Relaxed structures: P4/nmm ThOTe(001) on I41/amd HfSiO4(110)

5 cells of ThOTe(001) on 3 of HfSiO4(110), with [110] along [001]; the film is strained by +2.1% and −4.8% in the plane and +3.2% along its normal. The learned potential PET-MAD placed the film on the substrate, for up to three pairs of terminations. DFT then relaxed up to 6 Å on each side of the interface, with the rest of the substrate held and the rest of the film rigid, and the same atoms of each slab alone.

The interface (24 Hf, 126 O, 24 Si, 30 Te and 30 Th atoms), relaxed in r2SCAN+rVV10:
234
Lattice="3.2248 5.0152 0 -13.312 5.0152 0 0 0 56" pbc="T T F"
O -1.344 1.078 6.79
O -6.438 3.926 6.774
O -0.925 3.926 6.774
O -9.144 6.093 6.79
O -3.632 6.093 6.79
O -8.725 8.941 6.774
Si -1.143 2.507 7.572
Si -8.943 7.522 7.572
Si -3.43 7.522 7.572
Hf -10.558 5.014 7.833
Hf -5.045 5.014 7.833
Hf 0.467 5.013 7.833
O -2.492 2.213 8.524
O -5.32 2.814 8.542
O 0.192 2.814 8.542
O -10.292 7.228 8.524
O -4.78 7.228 8.524
O -7.608 7.83 8.542
O -9.127 4.593 9.228
O -3.614 4.593 9.228
O 1.898 4.593 9.228
O -11.995 5.442 9.218
O -6.482 5.442 9.218
O -0.97 5.442 9.218
Hf -3.9 2.509 10.04
Hf 1.612 2.509 10.04
Hf -6.188 7.524 10.04
Si -0.001 0.001 10.073
Si -7.801 5.016 10.073
Si -2.289 5.016 10.073
O -0.131 1.362 10.929
O -7.664 3.653 10.924
O -2.152 3.653 10.924
O -7.931 6.377 10.929
O -2.419 6.377 10.929
O -9.952 8.668 10.924
O -2.892 1.363 11.517
O -4.907 3.651 11.52
O 0.606 3.651 11.52
O -10.692 6.379 11.517
O -5.179 6.379 11.517
O -7.194 8.666 11.52
Hf -6.656 2.508 12.382
Hf -1.144 2.508 12.382
Si -10.556 5.015 12.382
Si -5.044 5.015 12.382
Si 0.469 5.015 12.382
Hf -8.944 7.523 12.382
O -11.86 4.574 13.24
O -6.348 4.574 13.24
O -0.835 4.574 13.24
O -9.252 5.457 13.24
O -3.74 5.457 13.24
O 1.773 5.457 13.24
O -5.204 2.066 13.842
O 0.308 2.066 13.842
O -2.596 2.949 13.842
O -7.491 7.081 13.842
O -10.396 7.965 13.842
O -4.883 7.965 13.842
Hf 0 0 14.7
Si -3.9 2.508 14.7
Si 1.612 2.508 14.7
Hf -7.8 5.015 14.7
Hf -2.288 5.015 14.7
Si -6.187 7.523 14.7
O -9.551 3.877 15.558
O -4.039 3.877 15.558
O 1.473 3.877 15.558
O -11.56 6.153 15.558
O -6.048 6.153 15.558
O -0.536 6.153 15.558
O -1.004 1.138 16.161
O -6.795 3.877 16.161
O -1.283 3.877 16.161
O -8.804 6.153 16.161
O -3.292 6.153 16.161
O -9.083 8.893 16.161
Si -6.656 2.508 17.019
Si -1.144 2.508 17.019
Hf -10.556 5.015 17.019
Hf -5.044 5.015 17.019
Hf 0.469 5.015 17.019
Si -8.944 7.523 17.019
O -2.448 2.066 17.877
O -5.352 2.949 17.877
O 0.16 2.949 17.877
O -10.248 7.081 17.877
O -4.735 7.081 17.877
O -7.639 7.965 17.877
O -9.104 4.574 18.479
O -3.591 4.574 18.479
O 1.921 4.574 18.479
O -12.008 5.457 18.479
O -6.496 5.457 18.479
O -0.983 5.457 18.479
Si 0 0 19.337
Hf -3.9 2.508 19.337
Hf 1.612 2.508 19.337
Si -7.8 5.015 19.337
Si -2.288 5.015 19.337
Hf -6.187 7.523 19.337
O -0.138 1.367 20.2
O -2.151 3.648 20.199
O -7.661 3.65 20.2
O -7.937 6.382 20.198
O -2.428 6.379 20.201
O -9.947 8.666 20.2
O -2.901 1.363 20.796
O -4.908 3.653 20.793
O 0.608 3.653 20.794
O -10.691 6.376 20.79
O -5.189 6.38 20.796
O -7.183 8.666 20.795
Si -10.544 5.016 21.646
Si -5.052 5.015 21.647
Hf -1.146 2.507 21.667
Si 0.463 5.014 21.651
Hf -8.939 7.523 21.667
Hf -3.434 7.523 21.671
O -11.87 4.587 22.488
O -6.371 4.585 22.495
O -0.866 4.58 22.488
O -9.221 5.448 22.49
O -3.731 5.442 22.495
O 1.793 5.448 22.488
O -5.25 2.178 23.172
O 0.269 2.201 23.182
O -2.56 2.81 23.186
O -7.532 7.205 23.18
O -10.352 7.845 23.168
O -4.84 7.851 23.181
Hf -13.293 5.029 23.879
Hf -7.792 5.024 23.906
Hf -2.316 4.99 23.892
Si -3.911 2.474 24.125
Si 1.621 2.527 24.121
Si -6.187 7.536 24.122
O -3.755 3.901 24.912
O -9.263 3.958 24.89
O 1.802 3.968 24.893
O -0.863 6.046 24.89
O -11.856 6.109 24.901
O -6.331 6.106 24.904
Te -3.573 5.878 27.738
Te -8.314 8.838 27.738
Te -2.831 1.85 27.811
Te -7.558 4.834 27.772
Te 1.054 2.832 27.853
Th -0.532 0.329 29.42
Th -5.203 3.341 29.383
Th -1.26 4.35 29.413
Th -9.899 6.35 29.392
Th -5.943 7.354 29.374
O -0.899 2.34 30.724
O -7.189 2.843 30.674
O -3.238 3.863 30.684
O -9.533 4.334 30.667
O 0.715 4.853 30.709
O -5.572 5.354 30.662
O -11.865 5.828 30.694
O -1.626 6.365 30.684
O -7.916 6.845 30.673
O -10.249 8.346 30.698
Th -2.87 1.841 31.989
Th 1.078 2.838 31.984
Th -7.552 4.844 31.967
Th -3.602 5.857 31.981
Th -8.279 8.851 31.988
Te -0.533 0.332 33.521
Te -5.213 3.341 33.521
Te -1.26 4.345 33.521
Te -9.893 6.351 33.521
Te -5.94 7.354 33.521
Te -2.871 1.837 35.758
Te 1.082 2.84 35.758
Te -7.55 4.846 35.758
Te -3.598 5.849 35.758
Te -8.278 8.858 35.758
Th -0.532 0.332 37.298
Th -5.211 3.341 37.298
Th -1.259 4.344 37.298
Th -9.891 6.35 37.298
Th -5.939 7.353 37.298
O -0.895 2.338 38.593
O -7.186 2.838 38.596
O -3.234 3.841 38.596
O -9.527 4.344 38.593
O 0.718 4.844 38.596
O -5.575 5.347 38.593
O -11.866 5.847 38.596
O -1.622 6.35 38.593
O -7.914 6.85 38.596
O -10.254 8.356 38.593
Th -2.872 1.837 39.891
Th 1.08 2.84 39.891
Th -7.552 4.846 39.891
Th -3.6 5.849 39.891
Th -8.28 8.858 39.891
Te -0.533 0.332 41.432
Te -5.213 3.341 41.432
Te -1.26 4.345 41.432
Te -9.893 6.351 41.432
Te -5.94 7.354 41.432
Te -2.871 1.837 43.668
Te 1.082 2.84 43.668
Te -7.55 4.846 43.668
Te -3.598 5.849 43.668
Te -8.278 8.858 43.668
Th -0.534 0.329 45.197
Th -5.214 3.338 45.197
Th -1.262 4.341 45.197
Th -9.894 6.348 45.197
Th -5.942 7.351 45.197
O -0.892 2.336 46.485
O -7.185 2.835 46.487
O -3.233 3.838 46.487
O -9.525 4.342 46.485
O 0.719 4.841 46.487
O -5.572 5.345 46.485
O -11.865 5.844 46.487
O -1.62 6.348 46.485
O -7.913 6.847 46.487
O -10.252 8.354 46.485
Th -2.875 1.834 47.757
Th 1.077 2.837 47.757
Th -7.555 4.843 47.757
Th -3.603 5.846 47.757
Th -8.282 8.855 47.757
Te -0.532 0.329 49.347
Te -5.212 3.338 49.347
Te -1.26 4.341 49.347
Te -9.892 6.347 49.347
Te -5.94 7.35 49.347

The strained slab of P4/nmm ThOTe(001) alone (30 O, 30 Te and 30 Th atoms), relaxed in r2SCAN+rVV10:
90
Lattice="3.2248 5.0152 0 -13.312 5.0152 0 0 0 34.56" pbc="T T F"
Te -2.876 1.838 6.457
Te 1.076 2.841 6.457
Te -7.556 4.847 6.457
Te -3.604 5.85 6.457
Te -8.284 8.86 6.457
Th -0.536 0.334 8.081
Th -5.216 3.343 8.081
Th -1.264 4.346 8.081
Th -9.896 6.352 8.081
Th -5.944 7.355 8.081
O -0.899 2.339 9.37
O -7.192 2.841 9.37
O -3.239 3.845 9.37
O -9.532 4.346 9.37
O 0.713 4.848 9.37
O -5.579 5.349 9.37
O -11.871 5.851 9.37
O -1.627 6.352 9.37
O -7.919 6.854 9.37
O -10.259 8.358 9.37
Th -2.876 1.839 10.668
Th 1.076 2.842 10.668
Th -7.556 4.848 10.668
Th -3.604 5.851 10.668
Th -8.283 8.86 10.668
Te -0.536 0.334 12.207
Te -5.216 3.343 12.207
Te -1.263 4.346 12.207
Te -9.896 6.352 12.207
Te -5.943 7.356 12.207
Te -2.874 1.839 14.444
Te 1.079 2.842 14.444
Te -7.553 4.848 14.444
Te -3.601 5.851 14.444
Te -8.281 8.86 14.444
Th -0.534 0.333 15.984
Th -5.214 3.343 15.984
Th -1.262 4.346 15.984
Th -9.894 6.352 15.984
Th -5.942 7.355 15.984
O -0.898 2.34 17.279
O -7.189 2.84 17.282
O -3.237 3.843 17.282
O -9.53 4.346 17.279
O 0.716 4.846 17.282
O -5.577 5.349 17.279
O -11.869 5.849 17.282
O -1.625 6.352 17.279
O -7.917 6.852 17.282
O -10.257 8.358 17.279
Th -2.875 1.839 18.577
Th 1.077 2.842 18.577
Th -7.555 4.848 18.577
Th -3.603 5.851 18.577
Th -8.282 8.86 18.577
Te -0.536 0.334 20.118
Te -5.216 3.343 20.118
Te -1.263 4.346 20.118
Te -9.896 6.352 20.118
Te -5.943 7.356 20.118
Te -2.874 1.839 22.355
Te 1.079 2.842 22.355
Te -7.553 4.848 22.355
Te -3.601 5.851 22.355
Te -8.281 8.86 22.355
Th -0.537 0.331 23.884
Th -5.217 3.34 23.884
Th -1.265 4.343 23.884
Th -9.897 6.349 23.884
Th -5.945 7.353 23.884
O -0.895 2.338 25.171
O -7.188 2.837 25.173
O -3.236 3.84 25.173
O -9.527 4.344 25.171
O 0.716 4.843 25.173
O -5.575 5.347 25.171
O -11.868 5.846 25.173
O -1.623 6.35 25.171
O -7.916 6.849 25.173
O -10.255 8.356 25.171
Th -2.878 1.836 26.443
Th 1.075 2.839 26.443
Th -7.558 4.845 26.443
Th -3.605 5.848 26.443
Th -8.285 8.857 26.443
Te -0.535 0.331 28.034
Te -5.215 3.34 28.034
Te -1.263 4.343 28.034
Te -9.895 6.349 28.034
Te -5.943 7.352 28.034
